Relaxed crystal structures

Ir3InB (Pm-3m), relaxed in r2SCAN:
{"group": "Pm-3m", "cell": {"a": 4.14}, "sites": [["In", "1a", 0, 0, 0], ["Ir", "3c", 0, 0.5, 0.5], ["B", "1b", 0.5, 0.5, 0.5]]}

Re2OsIr (Pmm2), relaxed in r2SCAN:
{"group": "Pmm2", "cell": {"a": 4.359, "b": 2.746, "c": 4.778}, "sites": [["Re", "1a", 0, 0, 0], ["Re", "1c", 0.5, 0, 0.3304], ["Os", "1b", 0, 0.5, 0.4957], ["Ir", "1d", 0.5, 0.5, 0.8374]]}

WRe8Ir (Amm2), relaxed in r2SCAN:
{"group": "Amm2", "cell": {"a": 4.449, "b": 13.811, "c": 4.8}, "sites": [["Ir", "2a", 0, 0, 0], ["Re", "4d", 0, 0.1997, 0.0034], ["Re", "4d", 0, 0.4005, 0.0096], ["W", "2b", 0.5, 0, 0.3258], ["Re", "4e", 0.5, 0.2006, 0.338], ["Re", "4e", 0.5, 0.3978, 0.331]]}

Re9Ir (Amm2), relaxed in r2SCAN:
{"group": "Amm2", "cell": {"a": 4.422, "b": 13.826, "c": 4.78}, "sites": [["Ir", "2a", 0, 0, 0], ["Re", "4d", 0, 0.1998, -0.0053], ["Re", "4d", 0, 0.4006, 0.0013], ["Re", "2b", 0.5, 0, 0.3308], ["Re", "4e", 0.5, 0.2005, 0.3352], ["Re", "4e", 0.5, 0.3991, 0.3315]]}

Os3IrB4 (P-6m2), relaxed in r2SCAN:
{"group": "P-6m2", "cell": {"a": 5.822, "c": 2.835}, "sites": [["Ir", "1a", 0, 0, 0], ["Os", "3j", 0.5003, 0.4997, 0], ["B", "1f", "2/3", "1/3", 0.5], ["B", "3k", 0.1712, 0.8288, 0.5]]}

Re8OsIr (Amm2), relaxed in r2SCAN:
{"group": "Amm2", "cell": {"a": 4.399, "b": 13.843, "c": 4.775}, "sites": [["Ir", "2a", 0, 0, 0], ["Re", "4d", 0, 0.2, -0.0093], ["Re", "4d", 0, 0.4003, -0.0007], ["Os", "2b", 0.5, 0, 0.3311], ["Re", "4e", 0.5, 0.2001, 0.3353], ["Re", "4e", 0.5, 0.3998, 0.3306]]}
